Relaxed crystal structures

BaAg2BiSb (P4/nmm), relaxed in r2SCAN+rVV10:
{"group": "P4/nmm", "origin": 2, "cell": {"a": 4.825, "c": 11.917}, "sites": [["Ba", "2c", 0.25, 0.25, 0.2332], ["Ag", "2a", 0.75, 0.25, 0], ["Ag", "2c", 0.25, 0.25, 0.6448], ["Bi", "2b", 0.75, 0.25, 0.5], ["Sb", "2c", 0.25, 0.25, 0.8713]]}

RaCu2BiSb (P4/nmm), relaxed in r2SCAN+rVV10:
{"group": "P4/nmm", "origin": 2, "cell": {"a": 4.794, "c": 10.911}, "sites": [["Ra", "2c", 0.25, 0.25, 0.2327], ["Cu", "2a", 0.75, 0.25, 0], ["Cu", "2c", 0.25, 0.25, 0.6379], ["Bi", "2b", 0.75, 0.25, 0.5], ["Sb", "2c", 0.25, 0.25, 0.8794]]}

SrAg2BiSb (P4/nmm), relaxed in r2SCAN+rVV10:
{"group": "P4/nmm", "origin": 2, "cell": {"a": 4.7, "c": 12.112}, "sites": [["Sr", "2c", 0.25, 0.25, 0.228], ["Ag", "2a", 0.75, 0.25, 0], ["Ag", "2c", 0.25, 0.25, 0.648], ["Bi", "2b", 0.75, 0.25, 0.5], ["Sb", "2c", 0.25, 0.25, 0.8675]]}

BaCu2BiSb (P4/nmm), relaxed in r2SCAN+rVV10:
{"group": "P4/nmm", "origin": 2, "cell": {"a": 4.726, "c": 10.831}, "sites": [["Ba", "2c", 0.25, 0.25, 0.2313], ["Cu", "2a", 0.75, 0.25, 0], ["Cu", "2c", 0.25, 0.25, 0.6391], ["Bi", "2b", 0.75, 0.25, 0.5], ["Sb", "2c", 0.25, 0.25, 0.8779]]}

BaCuAgBiSb (P4/nmm), relaxed in r2SCAN+rVV10:
{"group": "P4/nmm", "origin": 2, "cell": {"a": 4.744, "c": 11.591}, "sites": [["Ba", "2c", 0.25, 0.25, 0.2231], ["Cu", "2a", 0.75, 0.25, 0], ["Ag", "2c", 0.25, 0.25, 0.6549], ["Bi", "2b", 0.75, 0.25, 0.5], ["Sb", "2c", 0.25, 0.25, 0.8892]]}

RaAg2BiSb (P4/nmm), relaxed in r2SCAN+rVV10:
{"group": "P4/nmm", "origin": 2, "cell": {"a": 4.896, "c": 11.913}, "sites": [["Ra", "2c", 0.25, 0.25, 0.2337], ["Ag", "2a", 0.75, 0.25, 0], ["Ag", "2c", 0.25, 0.25, 0.6435], ["Bi", "2b", 0.75, 0.25, 0.5], ["Sb", "2c", 0.25, 0.25, 0.8732]]}
